Relaxed structures: amorphous SiO2/HfO2 with an oxide layer of 75% Be and 25% Mo

Each slab has the added oxide between SiO2 below and HfO2 above. Learned potentials melted, quenched and relaxed it. DFT then relaxed only its middle, for up to 12 steps.

A slab (Be6Hf24Mo2O108Si24), relaxed in r2SCAN:
164
Lattice="10.5 0 0 0 10.5 0 0 0 29" pbc="T T F"
O 5.676 0.878 5.383
O 5.989 3.707 5.515
O 4.788 8.552 5.599
O 7.83 5.786 5.791
O 5.156 6.067 6.146
O -0.001 6.681 6.238
Si 5.198 10.013 6.202
Si 5.959 2.256 6.265
Si 6.423 5.077 6.291
O 2.629 6.923 6.278
Si 4.192 7.309 6.505
Si 8.938 6.659 6.645
O 8.448 8.192 6.639
O 2.158 2.069 6.66
O 1.403 4.589 6.655
O 8.978 0.225 6.873
O 7.445 2.252 6.889
O 3.774 10.405 6.871
Si 1.363 6.176 6.978
O 10.113 2.678 7.181
O 6.44 9.789 7.223
Si 1.163 3.161 7.341
O 4.737 2.256 7.365
Si 8.029 9.513 7.431
Si 3.377 1.341 7.455
Si 8.837 1.728 7.486
O 6.666 4.734 7.885
O 4.245 7.67 8.103
O 8.926 6.031 8.156
O 1.363 6.406 8.606
O 6.693 7.176 8.726
Si 7.486 5.762 8.839
O 1.645 3.34 8.897
O 2.813 1.052 8.953
O 8.263 9.516 9.042
O 8.643 1.626 9.093
Si 5.213 7.354 9.343
Si 2.131 2.169 9.944
Si 8.281 0.321 10.044
Si 1.034 6.471 10.127
O 7.772 5.081 10.244
O 4.62 6.099 10.2
O 5.414 8.571 10.389
O 10.418 5.467 10.492
O 0.77 1.748 10.703
O 6.923 0.727 10.859
O 3.142 2.711 11.096
O 1.717 7.477 11.056
O 9.307 10.329 11.156
Si 9.042 4.996 11.259
O 9.325 3.422 11.48
Si 4.549 5.867 11.843
Si 0.07 2.514 11.975
Si 5.488 8.61 12.014
Si 6.241 0.805 12.339
O 3.228 5.034 12.277
O 5.837 5.071 12.299
O 1.083 9.734 12.317
O 8.793 6.081 12.381
Be 1.389 8.28 12.352
O 5.088 10.138 12.39
Si 2.757 3.487 12.509
O 4.521 7.383 12.502
O 1.139 3.557 12.586
Be 6.419 3.743 12.639
Si 10.114 10.283 12.57
O 6.983 8.34 12.678
O 5.82 2.306 12.787
O 10.151 1.365 13.021
Be 7.735 6.974 12.991
O 7.731 3.764 13.458
O 7.216 0.45 13.608
O 9.321 9.326 13.639
O 0.987 7.556 13.662
O 3.251 2.746 13.847
Be 7.756 9.445 13.858
O 7.46 6.429 14.423
Si 8.071 4.884 14.592
O 3.361 0.171 14.881
Hf 6.89 2.198 14.972
O 9.538 4.873 15.243
Mo 0.418 8.292 15.191
O 7.263 8.9 15.383
Mo 3.179 1.709 15.507
O 8.752 1.976 15.475
Be 6.873 7.367 15.539
O 0.439 10.056 15.609
O 7.018 4.244 15.671
O 1.435 2.105 15.76
O 4.855 2.542 15.899
O 9.618 7.373 15.886
O 1.748 7.676 16.233
O 6.583 0.8 16.369
Hf 10.226 1.305 16.506
O 6.018 6.738 16.646
Si 7.355 9.925 16.672
Be 6.694 5.202 16.89
Hf 9.845 5.333 17.161
O 8.835 10.251 17.274
O 3.302 1.149 17.484
O 9.956 3.339 17.63
O 3.08 3.777 17.825
O 5.984 4.168 17.825
O 8.07 5.518 17.853
O 3.393 8.976 17.877
O 6.484 9.296 17.908
Hf 4.666 2.694 18.036
Hf 1.734 7.713 18.261
Hf 5.112 7.7 18.256
O 10.308 8.159 18.267
O 1.043 5.752 18.352
O 0.316 0.987 18.516
O 3.433 6.615 18.881
Hf 9.895 9.775 19.264
Hf 3.365 10.357 19.259
O 5.079 1.151 19.36
Hf 2.7 4.796 19.39
Hf 9.938 2.62 19.479
Hf 6.712 4.886 19.532
O 6.171 6.716 19.483
O 8.43 1.101 19.591
Hf 6.777 10.49 19.648
O 1.532 9.253 19.808
O 4.737 3.899 19.945
O 1.226 3.488 20.03
O 8.346 3.756 20.022
O 8.196 9.033 20.039
O 4.879 9.141 19.951
O 3.062 5.022 21.639
O 6.559 5.025 21.638
O 10.053 5.026 21.639
O 3.061 10.272 21.64
O 6.56 10.276 21.64
O 10.053 10.277 21.641
O 3.065 2.496 21.831
O 6.565 2.499 21.836
O 10.065 2.5 21.837
O 3.066 7.747 21.832
O 6.566 7.749 21.837
O 10.064 7.751 21.837
Hf 1.315 3.613 22.123
Hf 4.815 3.614 22.123
Hf 8.314 3.616 22.126
Hf 1.316 8.863 22.124
Hf 4.816 8.863 22.125
Hf 8.314 8.866 22.128
Hf 3.065 1.027 23.223
Hf 6.565 1.028 23.226
Hf 10.064 1.03 23.226
Hf 3.066 6.276 23.221
Hf 6.565 6.276 23.225
Hf 10.064 6.279 23.224
O 1.318 2.175 23.649
O 1.312 4.984 23.591
O 4.815 4.982 23.595
O 8.31 4.986 23.598
O 1.317 7.424 23.649
O 1.312 10.234 23.593
O 4.816 10.233 23.596
O 8.31 10.237 23.6
O 4.813 2.175 23.65
O 8.316 2.178 23.652
O 4.814 7.424 23.65
O 8.316 7.427 23.652

A slab (Be6Hf24Mo2O108Si24), relaxed in r2SCAN:
164
Lattice="10.5 0 0 0 10.5 0 0 0 28" pbc="T T F"
O 1.223 1.496 5.128
O 0.797 4.043 5.121
O 8.543 4.627 5.097
O 10.306 6.548 5.119
O 3.434 2.932 5.412
O 5.775 4.204 5.358
O 0.224 9.252 5.457
Si 10.056 5 5.601
Si 1.808 2.898 5.737
Si 1.114 0.074 5.909
Si 7.151 4.893 5.921
O 2.092 7.518 5.949
O 6.842 6.506 5.953
Si 0.482 7.724 6.001
O 2.669 10.062 5.962
Si 4.738 3.371 6.315
O 4.549 8.046 6.259
Si 3.081 8.616 6.597
Si 5.918 7.465 6.89
O 5.706 2.26 7.085
O 10.038 4.964 7.232
O 0.391 0.531 7.277
O 1.788 3.089 7.374
O 7.397 4.171 7.367
O 6.677 8.809 7.372
O 8.363 1.619 7.462
O 4.088 4.281 7.511
O 0.072 7.45 7.576
Si 7.131 2.637 7.852
Si 9.507 0.617 8.085
Si 2.647 4.184 8.247
O 1.87 5.605 8.236
O 5.611 6.534 8.182
O 2.691 8.867 8.162
O 8.942 9.605 8.19
Si 0.286 5.98 8.257
Si 7.537 9.067 8.717
O 7.064 2.669 9.464
O 4.321 10.386 9.505
O 9.74 1.244 9.573
Si 6.414 6.511 9.635
O 7.535 7.695 9.566
Si 2.996 9.479 9.589
O 6.907 10.269 9.599
O 10.208 5.66 9.721
O 2.934 3.776 9.777
O 7.302 5.203 9.955
O 1.77 10.339 10.216
O 3.284 8.188 10.508
Si 5.585 10.491 10.53
Si 7.386 3.751 10.615
O 5.38 6.666 10.878
O 9.111 3.432 10.969
Si 9.482 1.659 11.087
Si 10.188 4.889 11.138
Si 2.573 3.559 11.346
O 5.51 1.292 11.368
O 1.023 4.091 11.486
Si 4.533 7.905 11.493
O 5.536 9.179 11.521
Si 1.774 0.621 11.647
O 2.653 1.956 11.599
O 8.252 0.986 11.911
O 0.272 1.212 11.929
O 6.653 3.578 11.975
O 9.632 5.906 12.214
Be 5.701 2.414 12.309
O 3.489 4.184 12.471
O 2.367 10.114 12.763
O 3.807 7.765 12.927
O 1.091 7.875 12.934
O 8.941 8.695 12.868
Si 2.466 8.599 13.394
Mo 8.307 10.233 13.402
O 5.214 2.592 13.748
Be 3.928 3.404 13.727
Mo 10.083 7.042 13.821
O 0.641 5.655 14.293
O 9.594 0.311 14.427
Be 6.473 3.245 14.361
O 8.533 6.555 14.526
O 7.009 9.904 14.504
O 7.84 2.526 14.617
O 0.783 2.252 15.021
O 2.965 3.365 15
O 2.639 8.617 14.989
O 6.154 4.472 15.261
O 10.379 8.127 15.277
O 6.146 7.2 15.523
O 3.101 0.69 15.566
Be 5.475 5.817 15.608
Si 2.279 2.003 15.68
Hf 9.289 2.049 15.716
Hf 1.21 4.394 15.658
Be 7.72 6.814 15.823
O 10.004 3.857 16.5
Hf 2.886 9.504 16.657
O 8.169 8.182 16.79
Hf 6.162 8.759 16.765
O 0.984 0.124 16.946
O 8.778 0.403 16.91
O 4.992 10.391 16.927
O 4.832 5.482 16.991
O 1.537 5.672 16.995
O 7.861 5.68 16.967
Hf 10.071 9.112 17.139
O 2.04 2.538 17.242
Hf 6.431 4.146 17.267
O 4.224 8.104 17.428
O 8.022 2.895 17.572
O 1.505 8.324 17.7
O 5.197 2.76 17.988
Be 9.66 3.877 18.05
Hf 4.841 1.008 18.559
Hf 1.171 1.28 18.587
Hf 1.105 6.581 18.624
Hf 4.698 6.561 18.619
Hf 8.139 6.745 18.601
O 6.42 7.846 18.602
Hf 8.418 1.259 18.69
O 9.842 7.781 18.685
O 10.111 2.533 18.782
O 2.961 0.246 18.994
O 9.866 5.213 18.991
O 6.616 0.271 19.102
O 6.45 5.26 19.108
O 10.011 10.475 19.122
O 2.944 5.765 19.207
O 1.226 1.266 20.773
O 4.733 1.262 20.767
O 8.238 1.263 20.768
O 1.236 6.518 20.781
O 4.742 6.517 20.773
O 8.237 6.515 20.776
O 1.234 3.992 20.971
O 4.737 3.989 20.958
O 8.236 3.988 20.967
O 1.232 9.238 20.973
O 4.733 9.237 20.966
O 8.236 9.235 20.969
Hf 6.485 10.351 21.25
Hf 2.987 5.108 21.257
Hf 6.487 5.106 21.255
Hf 9.984 5.107 21.263
Hf 2.982 10.354 21.256
Hf 9.982 10.355 21.257
Hf 4.735 2.519 22.349
Hf 1.232 2.519 22.357
Hf 8.233 2.515 22.354
Hf 1.234 7.771 22.367
Hf 4.735 7.768 22.36
Hf 8.234 7.768 22.363
O 2.982 1.227 22.724
O 6.485 1.223 22.719
O 9.98 1.224 22.73
O 2.993 6.476 22.732
O 6.485 6.473 22.733
O 9.983 6.475 22.739
O 2.988 3.668 22.779
O 6.481 3.665 22.78
O 9.982 3.666 22.787
O 2.984 8.919 22.787
O 6.484 8.917 22.783
O 9.982 8.918 22.791

A slab (Be6Hf24Mo2O108Si24), relaxed in r2SCAN:
164
Lattice="10.5 0 0 0 10.5 0 0 0 28" pbc="T T F"
O 4.267 8.167 5.028
O 5.078 5.465 5.081
O 4.216 2.88 5.156
O 3.462 0.288 5.271
O 9.48 2.924 5.468
O 6.843 3.628 5.52
O 1.594 2.156 5.55
Si 5.203 6.975 5.707
O 1.657 8.867 5.667
Si 3.172 1.799 5.827
Si 5.261 3.991 5.781
O 6.788 7.422 5.809
Si 3.259 9.254 5.778
O 10.28 0.239 5.903
O 8.656 5.58 5.991
O 9.494 8.159 6.039
Si 0.085 1.847 6.099
Si 8.335 3.964 6.095
Si 0.212 9.227 6.39
Si 8.275 7.118 6.471
O 4.516 6.729 7.147
O 3.715 9.208 7.349
O 3.427 1.845 7.438
O 4.916 3.97 7.394
O 0.013 2.103 7.701
O 8.313 3.641 7.676
O 0.502 9.185 8.009
O 8.092 7.309 8.091
Si 3.869 7.798 8.146
Si 4.4 2.756 8.367
Si 9.313 2.744 8.569
O 2.362 7.375 8.574
O 5.733 1.923 8.762
Si 0.95 8.011 9.044
O 8.356 1.511 9.066
O 10.422 6.748 9.087
O 6.392 10.066 9.403
Si 8.823 6.908 9.475
O 4.785 7.988 9.462
Si 6.879 1.103 9.589
O 3.675 3.31 9.705
O 10.02 3.612 9.694
O 8.094 5.673 10.128
Si 5.479 9.132 10.356
O 8.859 8.206 10.488
O 0.927 8.744 10.513
O 7.073 1.206 11.224
O 1.562 3.018 11.249
Si 3.161 3.117 11.225
Si 0.009 3.4 11.196
O 4.289 9.909 11.167
Be 7.758 5.046 11.431
O 6.377 8.521 11.544
Si 10.084 8.652 11.455
O 9.655 2.194 11.838
O 3.827 1.808 11.869
O 7.491 3.62 11.889
O 10.183 4.798 11.943
Si 8.039 2.157 12.136
O 3.575 4.399 12.17
O 9.686 9.928 12.331
Si 4.107 0.339 12.468
O 10.404 7.42 12.48
O 7.593 6.004 12.705
O 4.866 6.51 12.756
Si 0.02 5.94 13.03
Hf 6.542 7.72 13.259
O 1.6 5.63 13.36
Be 8.706 10.295 13.395
O 5.371 0.336 13.48
Mo 3.441 5.754 13.48
O 2.85 10.307 13.451
O 8.167 1.369 13.669
Be 1.962 0.938 14.088
O 2.368 2.394 14.093
Si 7.903 5.325 14.203
O 8.085 9.022 14.239
O 9.517 5.699 14.282
O 3.202 7.315 14.372
O 7.726 3.816 14.613
Be 8.403 2.502 14.872
O 6.772 6.276 14.925
O 5.59 8.59 14.881
O 3.812 4.553 14.984
O 0.901 7.561 15.196
O 1.182 0.278 15.274
Si 3.301 2.894 15.287
Hf 2.368 9.012 15.278
Hf 5.563 0.181 15.427
O 4.613 2.01 15.565
Be 5.949 7.336 15.851
Si 8.22 8.934 15.902
O 9.245 2.389 16.177
Be 4.32 5.252 16.346
O 7.532 10.396 16.345
O 9.662 8.66 16.447
O 3.938 10.04 16.417
O 2.236 2.928 16.546
O 4.641 6.726 16.589
O 7.252 7.851 16.714
Hf 0.498 1.638 16.804
Mo 0.378 6.917 16.827
O 9.567 5.688 16.863
O 1.656 5.643 17.102
O 2.123 8.341 17.202
O 4.19 4.261 17.481
O 6.965 3.893 17.598
O 1.984 0.581 17.854
O 10.012 0.33 18.041
O 5.857 0.968 17.99
Hf 8.882 4.069 18.037
O 0.345 3.285 18.19
Hf 3.97 0.437 18.366
Hf 7.803 0.524 18.412
Hf 2.244 4.032 18.377
Hf 3.896 7.397 18.371
O 0.166 7.659 18.489
O 5.432 8.599 18.596
Hf 7.11 7.441 18.729
Hf 0.994 9.533 18.674
Hf 5.587 4.075 18.895
O 5.592 6.028 18.987
O 3.516 2.374 19.142
O 8.358 2.288 19.157
O 3.006 5.744 19.24
O 8.329 5.702 19.161
O 8.135 9.193 19.171
O 3.063 9.265 19.235
O 1.726 0.486 20.811
O 6.976 0.483 20.812
O 1.726 3.984 20.813
O 6.974 3.986 20.813
O 1.726 7.485 20.811
O 6.976 7.481 20.811
O 4.254 0.486 21.012
O 9.506 0.482 21.011
O 4.254 3.988 21.011
O 9.504 3.98 21.012
O 4.255 7.486 21.01
O 9.505 7.483 21.009
Hf 3.144 2.236 21.296
Hf 8.393 2.231 21.297
Hf 3.143 5.737 21.297
Hf 8.394 5.732 21.296
Hf 3.143 9.235 21.296
Hf 8.394 9.234 21.296
Hf 0.482 0.481 22.399
Hf 5.729 0.484 22.399
Hf 0.48 3.98 22.399
Hf 5.729 3.985 22.4
Hf 0.479 7.481 22.398
Hf 5.731 7.484 22.398
O 1.777 2.233 22.769
O 4.583 2.237 22.824
O 7.024 2.233 22.768
O 9.836 2.231 22.824
O 1.778 5.735 22.77
O 4.586 5.738 22.823
O 7.028 5.736 22.771
O 9.837 5.732 22.821
O 1.777 9.233 22.769
O 4.585 9.234 22.823
O 7.026 9.236 22.768
O 9.836 9.232 22.823

A slab (Be6Hf24Mo2O108Si24), relaxed in r2SCAN:
164
Lattice="10.5 0 0 0 10.5 0 0 0 28" pbc="T T F"
O 6.141 0.869 5.076
O 4.824 8.987 5.197
O 6.362 3.542 5.303
O 5.346 5.989 5.255
O 8.602 1.873 5.363
O 3.577 0.885 5.697
Si 7.016 2.098 5.703
Si 4.957 0.007 5.804
O 0.947 1.643 5.837
O 10.083 3.88 5.826
O 1.465 5.712 5.931
O 9.335 6.486 5.887
Si 5.143 7.518 5.864
Si 9.977 2.309 6.172
Si 5.979 4.816 6.233
O 6.708 7.78 6.345
Si 10.425 5.354 6.383
Si 2.174 0.802 6.517
O 1.809 9.721 6.489
O 3.753 7.246 6.728
Si 7.979 6.825 6.763
O 7.331 5.355 6.952
Si 2.366 6.455 7.081
O 6.782 2.084 7.316
O 5.356 10.391 7.402
O 5.014 4.557 7.513
O 1.222 7.476 7.627
O 9.706 1.882 7.719
Si 1.21 9.049 7.836
O 10.347 5.186 7.998
O 2.41 1.189 8.113
O 8.545 7.534 8.082
O 10.334 9.829 8.112
Si 6.513 0.741 8.173
O 2.702 5.34 8.208
O 7.905 10.429 8.192
Si 9.359 0.531 8.553
Si 4.13 4.897 8.829
O 2.158 9.317 9.126
Si 2.567 0.33 9.497
Si 0.021 4.591 9.479
O 0.856 3.201 9.607
O 6.259 1.16 9.691
Si 8.441 7.988 9.66
O 4.046 3.583 9.795
O 4.564 6.128 9.83
O 9.541 1.21 10.019
O 3.974 0.229 10.22
O 0.889 5.738 10.238
O 6.926 8.252 10.184
O 9.276 9.238 10.218
O 9.199 4.184 10.409
Si 0.344 1.986 10.542
O 9.027 6.746 10.541
O 1.581 0.955 10.619
Si 5.324 0.725 10.921
Si 0.008 6.666 11.216
Si 4.239 3.418 11.406
Be 10.257 9.264 11.368
Si 4.503 6.257 11.461
O 0.6 8.052 11.664
O 5.07 2.081 11.774
Si 6.561 8.547 11.757
O 5.916 10.052 11.838
O 4.961 4.761 11.981
O 10.422 2.423 12.089
O 2.781 3.305 12.126
O 3.004 6.506 12.095
O 5.442 7.403 12.051
Hf 9.168 3.944 12.366
O 10.282 5.661 12.516
O 10.45 10.37 12.5
O 7.733 8.469 12.844
O 7.653 3.153 13.293
Si 2.542 3.395 13.729
Si 2.582 6.618 13.661
Mo 0.341 0.934 13.832
Be 0.468 5.564 13.937
O 2.156 4.99 14.038
Be 8.441 8.022 14.081
O 1.211 2.565 14.169
O 1.076 7.056 14.223
O 3.673 7.467 14.392
O 3.722 2.741 14.523
O 9.909 4.548 14.563
O 8.236 6.513 14.598
O 9.349 1.038 14.778
O 1.498 10.482 14.761
Hf 7.001 2.589 15.048
O 9.518 8.758 14.996
O 5.683 1.036 15.23
Be 0.452 8.133 15.19
Be 4.292 1.681 15.38
O 5.819 4.025 15.561
Be 4.012 7.824 15.774
Mo 8.838 5.423 15.876
O 8.229 3.669 16.308
Hf 9.077 10.074 16.529
O 1.092 8.507 16.558
O 7.276 9.076 16.627
O 4.021 9.188 16.555
O 10.17 6.23 16.684
O 3.781 1.207 16.807
O 4.242 6.725 16.798
O 7.63 1.187 16.852
O 7.39 6.079 17.022
O 0.36 0.711 17.051
Hf 2.187 10.24 17.053
Hf 5.781 10.373 17.091
Hf 5.337 5.059 17.196
O 3.637 4.068 17.617
O 9.325 8.874 18.11
Hf 7.788 2.601 18.39
O 6.022 3.549 18.408
O 9.54 3.569 18.41
Hf 0.478 7.505 18.38
Hf 7.502 7.657 18.367
Hf 0.31 2.118 18.518
Hf 4.114 2.425 18.468
Hf 3.948 7.809 18.499
O 5.721 8.889 18.567
O 2.312 9.127 18.663
O 5.72 1.061 18.777
O 2.265 1.41 18.839
O 5.678 6.368 18.924
O 2.206 6.531 18.889
O 9.183 1.094 18.979
O 9.235 6.56 18.999
O 0.494 2.343 20.562
O 3.988 2.346 20.56
O 7.496 2.343 20.559
O 0.493 7.592 20.557
O 3.988 7.595 20.557
O 7.496 7.593 20.555
O 7.498 5.067 20.747
O 0.499 5.065 20.753
O 3.996 5.069 20.752
O 0.497 10.316 20.752
O 3.996 10.32 20.751
O 7.497 10.318 20.753
Hf 2.246 0.937 21.045
Hf 5.747 0.935 21.043
Hf 9.248 0.934 21.045
Hf 2.246 6.186 21.043
Hf 5.748 6.185 21.038
Hf 9.249 6.184 21.04
Hf 0.497 3.599 22.146
Hf 3.996 3.602 22.143
Hf 7.498 3.601 22.14
Hf 0.496 8.848 22.142
Hf 7.497 8.847 22.14
Hf 3.996 8.851 22.141
O 2.245 2.31 22.517
O 5.746 2.31 22.511
O 9.247 2.307 22.515
O 2.244 7.559 22.513
O 5.747 7.559 22.506
O 9.246 7.556 22.509
O 2.249 4.752 22.573
O 5.75 4.75 22.567
O 9.246 4.75 22.569
O 2.248 10.001 22.571
O 5.747 9.999 22.57
O 9.247 9.998 22.572

A slab (Be6Hf24Mo2O108Si24), relaxed in r2SCAN:
164
Lattice="10.5 0 0 0 10.5 0 0 0 28" pbc="T T F"
O 1.266 4.502 5.073
O 0.423 7.21 5.182
O 9.204 5.132 5.25
O 2.024 1.841 5.399
O 6.231 4.824 5.438
O 7.524 7.031 5.507
O 1.295 9.807 5.467
Si 0.225 5.643 5.638
O 9.134 9.117 5.622
O 6.347 9.361 5.588
O 3.734 3.728 5.782
Si 7.704 5.474 5.845
Si 2.143 3.384 5.902
Si 0.193 8.676 5.907
O 3.873 10.435 5.99
Si 2.305 0.413 6.132
Si 7.675 8.526 6.068
Si 4.957 4.532 6.467
Si 5.14 9.681 6.663
O 4.251 5.845 7.105
O 0.579 5.734 7.232
O 1.551 3.405 7.444
O 7.866 5.01 7.393
O 4.654 8.32 7.403
O 0.396 8.59 7.498
O 2.048 0.667 7.716
O 5.615 3.677 7.684
O 7.579 8.41 7.694
O 5.914 10.472 7.865
O 7.849 2.363 8.133
Si 7.139 3.821 8.213
Si 4.088 7.032 8.193
Si 1.022 4.642 8.356
O 2.556 7.418 8.543
Si 7.001 9.549 8.688
Si 1.189 8.236 8.846
O 8.206 0.009 9.135
O 10.123 4.526 9.239
Si 2.117 0.572 9.344
Si 7.749 1.517 9.535
O 2.209 4.766 9.461
O 4.819 6.777 9.581
O 1.754 9.528 9.659
O 7.482 4.263 9.763
O 3.526 1.016 9.935
O 0.34 7.437 9.902
O 8.384 6.627 10.009
O 6.545 8.693 9.988
O 0.89 1.378 10.098
O 6.273 1.563 10.116
Si 8.866 5.067 10.137
Be 4.86 1.35 10.501
O 8.853 1.907 10.66
Si 7.381 7.578 10.835
Si 2.482 4.706 11.067
Si 10.237 1.311 11.222
Si 4.799 6.468 11.153
Be 0.882 7.23 11.247
O 4.061 5.055 11.289
O 6.329 6.608 11.62
O 9.342 4.886 11.709
O 1.459 5.856 11.682
O 2.308 3.365 11.886
O 8.16 8.461 11.933
O 10.115 10.299 11.885
O 4.887 1.367 12.248
O 3.955 7.433 12.208
O 0.016 2.367 12.453
Be 0.02 5.732 12.455
O 0.083 7.645 12.529
Si 9.553 8.921 12.54
Be 1.404 2.818 12.903
Be 9.577 3.751 12.894
O 2.566 0.318 13.593
Mo 4.302 0.733 13.735
O 0.099 4.864 13.73
Si 3.764 7.027 13.767
O 8.615 3.228 13.975
O 3.1 5.579 14.002
O 9.21 9.231 14.125
O 5.174 9.827 14.316
O 1.682 2.829 14.499
O 2.866 8.17 14.581
O 5.077 7.149 14.702
Hf 1.595 4.877 14.959
O 10.189 1.079 15.069
Si 8.823 2.184 15.094
O 4.078 1.782 15.217
O 7.685 1.055 15.29
Be 1.528 8.084 15.329
Hf 1.805 1.056 15.401
Si 9.767 9.984 15.388
O 7.697 7.194 15.688
O 0.816 9.482 15.686
O 1.25 6.7 15.959
Hf 4.558 8.548 15.965
O 3.149 10.151 16.457
O 8.966 2.673 16.679
O 6.214 5.02 16.849
O 9.017 9.924 16.835
O 1.995 4.462 16.931
O 5.921 2.331 17.063
O 9.046 5.444 17.129
Mo 7.461 6.319 17.101
O 5.799 10.182 17.062
Hf 4.268 1.239 17.33
Hf 7.542 1.19 17.307
O 2.216 1.713 17.289
O 5.625 7.547 17.416
O 3.137 7.96 17.599
Hf 1.935 6.327 17.909
O 0.695 7.991 18.429
Hf 2.188 9.564 18.372
Hf 5.904 3.833 18.509
Hf 9.292 3.88 18.516
O 7.855 7.825 18.453
Hf 2.145 3.418 18.641
Hf 6.119 8.975 18.648
Hf 9.515 9.031 18.624
O 0.309 2.719 18.834
O 4.106 2.696 18.759
O 7.604 2.677 18.813
O 3.526 5.325 18.919
O 0.56 5.273 19.024
O 4.002 10.372 18.991
O 7.602 10.39 18.993
O 0.444 10.452 18.994
O 7.388 5.231 19.078
O 2.217 4.066 20.651
O 5.721 4.058 20.654
O 9.217 4.061 20.651
O 2.212 9.312 20.651
O 5.718 9.308 20.656
O 9.209 9.311 20.654
O 2.215 6.588 20.837
O 5.714 6.582 20.844
O 9.212 6.586 20.841
O 2.217 1.336 20.852
O 5.718 1.333 20.859
O 9.215 1.337 20.855
Hf 0.464 0.222 21.14
Hf 3.965 0.222 21.147
Hf 7.466 0.219 21.148
Hf 0.464 5.471 21.129
Hf 3.963 5.469 21.135
Hf 7.464 5.467 21.135
Hf 2.217 2.808 22.237
Hf 5.719 2.804 22.241
Hf 9.219 2.807 22.239
Hf 5.715 8.049 22.235
Hf 2.213 8.052 22.23
Hf 9.213 8.05 22.233
O 0.466 4.097 22.602
O 3.964 4.095 22.606
O 7.469 4.094 22.609
O 0.46 9.341 22.605
O 3.96 9.34 22.609
O 7.463 9.338 22.614
O 0.468 1.656 22.668
O 3.967 1.656 22.673
O 7.469 1.654 22.676
O 0.465 6.901 22.657
O 3.962 6.9 22.661
O 7.464 6.898 22.661

A slab (Be6Hf24Mo2O108Si24), relaxed in r2SCAN:
164
Lattice="10.5 0 0 0 10.5 0 0 0 28" pbc="T T F"
O 4.432 2.27 5.104
O 1.666 3.479 5.22
O 6.175 0.134 5.389
O 9.395 3.806 5.448
O 7.003 2.709 5.521
Si 5.783 1.675 5.831
Si 3.135 2.977 5.837
O 8.606 9.774 5.772
O 6.801 7.912 6.045
O 7.207 5.324 6.064
O 0.163 8.031 6.095
Si 0.353 3.848 6.172
Si 7.929 3.869 6.174
Si 7.053 9.508 6.215
O 0.58 0.2 6.329
O 3.737 4.37 6.402
O 2.503 6.864 6.548
Si 10.016 9.482 6.512
O 2.725 1.775 6.842
O 0.433 5.36 6.789
Si 6.63 6.561 6.95
Si 0.928 6.899 7.002
Si 3.577 5.791 7.147
O 5.041 6.431 7.239
Si 1.262 1.297 7.332
O 0.365 2.667 7.319
O 5.627 1.62 7.465
O 8.175 3.65 7.761
O 6.676 9.743 7.788
O 9.646 9.429 8.08
O 7.392 6.573 8.395
Si 6.426 0.661 8.523
O 2.892 5.455 8.579
O 0.65 7.372 8.557
O 1.536 0.612 8.76
O 7.923 1.244 8.786
Si 7.949 2.849 9.104
Si 10.142 8.446 9.276
O 6.456 3.173 9.66
O 5.645 0.674 9.941
O 3.803 2.609 9.953
Si 7.51 6.957 9.957
O 8.931 7.769 10.09
O 9.032 3.245 10.167
Si 2.793 5.922 10.167
Si 1.306 0.232 10.305
Si 5.357 2.217 10.327
O 6.264 7.914 10.338
O 3.662 7.285 10.411
O 0.394 9.407 10.37
O 1.293 5.829 10.726
Be 10.21 2.933 10.884
O 7.471 5.67 10.901
O 0.593 1.574 11.099
O 2.636 0.055 11.168
O 3.618 4.911 11.171
Si 4.989 7.686 11.319
Si 3.743 3.366 11.411
O 5.197 2.743 11.89
Be 0.568 5.35 11.971
O 4.706 9.159 11.974
O 0.285 3.708 12.128
Be 7.793 5.298 12.284
O 2.677 2.781 12.447
Si 1.125 2.374 12.533
O 9.357 5.763 12.495
O 5.341 6.658 12.472
Si 3.307 9.775 12.453
O 2.317 8.482 12.744
O 1.024 6.209 13.346
O 8.289 8.163 13.65
O 3.401 0.217 13.736
O 7.106 4.975 13.74
Be 5.684 6.037 13.782
O 7.925 0.618 13.908
O 1.038 1.541 13.856
Mo 9.636 6.881 13.883
Si 1.788 7.562 13.91
Be 2.583 1.391 14.186
O 4.284 5.019 14.426
O 0.344 8.194 14.476
Mo 7.818 9.659 14.728
Si 7.356 3.983 15.042
O 3.163 2.561 15.112
O 5.942 2.985 15.078
O 5.629 6.94 15.097
O 2.784 7.314 15.136
O 8.772 3.233 15.167
Si 4.391 3.615 15.167
O 9.279 6.1 15.341
Be 4.119 6.402 15.31
O 6.229 9.476 15.375
O 8.787 9.637 16.258
O 7.089 4.533 16.582
O 4.304 3.871 16.822
O 0.845 1.322 16.899
Hf 9.691 2.618 16.917
O 0.887 3.814 16.86
Hf 5.815 7.795 16.876
O 4.12 6.446 16.96
O 4.161 9.006 16.986
O 0.874 9.082 17.003
O 7.769 1.632 17.08
O 0.789 6.582 17.085
O 4.373 1.394 17.174
O 7.783 7.155 17.152
Hf 2.499 2.559 17.254
Hf 2.491 7.883 17.347
Hf 9.699 7.897 17.314
Hf 6.025 2.62 17.42
O 9.313 4.137 18.23
O 6.297 9.426 18.211
Hf 0.736 5.144 18.438
Hf 7.691 5.468 18.395
Hf 7.896 0.124 18.497
Hf 4.261 5.206 18.544
Hf 4.372 10.386 18.476
Hf 0.827 10.494 18.482
O 2.56 4.042 18.69
O 9.493 9.313 18.735
O 6.032 4.068 18.809
O 5.913 6.641 18.835
O 2.564 9.342 18.829
O 2.492 1.352 18.921
O 9.63 1.404 18.86
O 9.534 6.563 18.941
O 6.106 1.318 19.015
O 2.555 6.583 18.969
O 0.791 0.209 20.597
O 4.293 0.213 20.597
O 7.799 0.208 20.598
O 0.79 5.458 20.598
O 4.289 5.461 20.596
O 7.799 5.46 20.598
O 0.791 2.737 20.793
O 4.288 2.74 20.79
O 7.788 2.737 20.795
O 0.787 7.987 20.797
O 4.287 7.988 20.794
O 7.785 7.986 20.796
Hf 2.539 1.625 21.081
Hf 6.037 1.627 21.082
Hf 9.54 1.624 21.081
Hf 2.537 6.876 21.083
Hf 6.036 6.875 21.084
Hf 9.537 6.874 21.084
Hf 0.791 4.21 22.182
Hf 4.288 4.211 22.181
Hf 7.792 4.21 22.182
Hf 0.788 9.461 22.183
Hf 4.288 9.462 22.182
Hf 7.789 9.46 22.183
O 2.538 0.256 22.553
O 6.04 0.256 22.552
O 9.54 0.254 22.555
O 2.54 3.065 22.607
O 6.037 3.066 22.606
O 9.54 3.064 22.605
O 2.538 5.506 22.555
O 6.039 5.505 22.553
O 9.541 5.505 22.557
O 2.539 8.316 22.608
O 6.034 8.314 22.61
O 9.536 8.314 22.607
